Relaxed surfaces of AuCd2AlS4 (I-42m)

Miller indices refer to the conventional cell with roughly a = 5.8 Å, c = 10.9 Å. A slab's termination, or an adsorbate's site, needn't be the most stable one. Unless it was free, the lattice is the bulk crystal's, which may come from another functional.

A (101) slab (6 Al, 6 Au, 12 Cd and 24 S atoms), relaxed in r2SCAN with the first 22 atoms held:
48
Lattice="5.7528 0 0 0 12.5314 0 0 0 29.7124" pbc="T T F"
S 4.432 5.474 11.505
S 1.556 11.739 11.505
Au 2.876 3.625 12.301
Au 0 9.89 12.301
S 4.432 1.776 13.097
S 1.556 8.042 13.097
Cd 0 6.097 13.578
Cd 2.876 12.363 13.578
S 1.32 4.045 14.269
S 4.197 10.311 14.269
Al 0 2.304 14.856
Al 2.876 8.57 14.856
S 1.32 0.564 15.443
S 4.197 6.829 15.443
Cd 2.876 4.777 16.134
Cd 0 11.043 16.134
S 4.432 2.833 16.615
S 1.556 9.098 16.615
Au 2.876 0.984 17.412
Au 0 7.249 17.412
S 1.556 5.401 18.208
S 4.432 11.666 18.208
S 4.688 4.525 7.79
S 1.746 10.621 7.823
Au 0.005 12.059 8.278
Cd 3.084 3.168 8.859
Cd 0.33 8.895 8.992
S 1.401 6.691 9.082
S 3.951 0.647 9.173
Al 5.715 5.048 9.648
Al 2.835 11.264 9.695
S 1.218 3.258 10.415
S 4.113 9.504 10.377
Cd 5.731 1.127 11.002
Cd 2.848 7.347 11.015
Cd 5.724 3.527 18.698
Cd 2.855 9.748 18.711
S 1.236 1.37 19.336
S 4.095 7.616 19.298
Al 5.712 12.142 20.018
Al 2.839 5.826 20.064
S 1.074 10.227 20.539
S 4.277 4.184 20.63
Cd 3.206 1.979 20.72
Cd 0.208 7.706 20.854
Au 2.881 11.347 21.435
S 4.622 0.253 21.889
S 1.811 6.349 21.922

A (101) slab (3 Al, 3 Au, 6 Cd and 12 S atoms), relaxed in r2SCAN with the first 10 atoms held:
24
Lattice="5.7528 0 0 -2.8764 6.2657 0 0 0 28.9162" pbc="T T F"
Au 2.876 3.625 11.505
S 4.432 1.776 12.301
Cd 0 6.097 12.782
S 1.32 4.045 13.473
Al 0 2.304 14.06
S 1.32 0.564 14.647
Cd 2.876 4.777 15.338
S 4.432 2.833 15.819
Au 2.876 0.984 16.615
S 1.556 5.401 17.412
S -1.33 4.518 7.198
Cd 3.169 2.72 8.17
S 4.124 0.426 8.317
Al -0.085 4.987 8.914
S 1.21 3.226 9.676
Cd -0.038 1.064 10.085
S -1.351 5.485 10.801
Cd 0.077 3.42 17.756
S 1.223 1.303 18.616
Al 2.847 5.781 19.214
S -1.65 3.94 19.706
Cd 3.215 1.6 19.992
Au 0.134 4.96 20.739
S 4.783 0.088 21.213

A (110) slab (3 Al, 3 Au, 6 Cd and 12 S atoms), relaxed in r2SCAN with the first 8 atoms held:
24
Lattice="6.8944 0 0 -2.0941 6.5687 0 0 0 24.7163" pbc="T T F"
S 5.863 0.754 11.258
Cd 3.447 0 11.425
Cd -1.047 3.284 11.425
S 1.369 4.038 11.591
Au 0 0 13.458
S 2.33 1.023 13.458
Al 2.4 3.284 13.458
S 4.533 4.038 13.458
S 1.48 3.957 6.913
S 5.94 0.697 7.502
Cd -0.665 3.16 7.84
Cd 1.587 6.242 7.84
Au 1.83 3.701 9.256
S 2.132 0.829 9.418
S 4.658 4.286 9.418
Al -2.05 6.536 9.381
S 1.364 4.042 15.296
Cd -1.051 3.366 15.543
Cd 1.274 6.547 15.543
S 5.766 0.824 15.583
Al -1.854 6.393 16.953
Au 3.064 2.799 17.323
S 2.137 0.665 17.676
S 4.816 4.331 17.676

A (102) slab (6 Al, 6 Au, 12 Cd and 24 S atoms), relaxed in r2SCAN with the first 16 atoms held:
48
Lattice="5.7528 0 0 0 16.01 0 0 0 24.7093" pbc="T T F"
S 4.432 3.81 11.19
Au 2.876 1.804 11.355
Cd 2.876 5.806 11.355
S 4.197 7.972 11.355
Al 2.876 9.809 11.355
S 4.197 11.646 11.354
Cd 2.876 13.811 11.355
S 4.432 15.807 11.519
S 1.556 9.748 13.19
S 1.32 1.573 13.354
Cd 0 3.739 13.355
Au 0 7.741 13.355
Cd 0 11.744 13.355
S 1.32 13.91 13.355
Al 0 15.746 13.355
S 1.556 5.735 13.519
S 4.143 12.073 6.806
S 4.422 7.923 7
S 4.172 15.684 7.344
S 4.536 3.881 7.387
Cd 3.124 9.859 7.74
Al 3.24 13.777 7.896
Cd 3.221 1.953 7.951
Au 2.862 6.56 8.033
Au 4.806 11.931 9.076
Al 5.661 3.836 9.248
Cd 5.67 7.905 9.196
S 1.479 13.717 9.233
Cd 0.024 15.811 9.316
S 1.241 1.975 9.433
S 1.214 5.703 9.445
S 1.45 9.974 9.586
S 4.326 15.581 15.123
S 4.09 3.842 15.264
S 4.118 7.57 15.276
Cd 2.9 9.744 15.393
Cd 2.794 1.64 15.514
Al 2.785 5.709 15.461
S 4.356 11.838 15.476
Au 1.93 13.624 15.633
Au 5.739 2.985 16.676
Cd 0.345 7.592 16.758
Al 0.364 11.778 16.813
Cd 0.248 15.696 16.969
S 1.66 5.665 17.322
S 1.295 9.871 17.366
S 1.545 1.622 17.709
S 1.266 13.482 17.904

A (001) slab (3 Al, 3 Au, 6 Cd and 12 S atoms), relaxed in r2SCAN with the first 10 atoms held:
24
Lattice="5.7528 0 0 0 5.7528 0 0 0 31.0793" pbc="T T F"
Cd 2.876 0 12.756
Cd 0 2.876 12.756
S 1.32 1.32 14.263
S 4.432 4.432 14.263
Al 0 0 15.54
Au 2.876 2.876 15.54
S 4.432 1.32 16.817
S 1.32 4.432 16.817
Cd 2.876 0 18.323
Cd 0 2.876 18.323
Cd 0 2.876 8.412
S 1.858 1.432 8.586
S 3.895 4.321 8.586
Au 0 0 9.119
Al 2.876 2.876 10.101
S 4.252 1.539 11.24
S 1.5 4.213 11.24
S 1.5 1.539 19.84
S 4.252 4.213 19.84
Al 2.876 2.876 20.979
Au 0 0 21.961
S 3.895 1.432 22.494
S 1.858 4.321 22.494
Cd 0 2.876 22.667
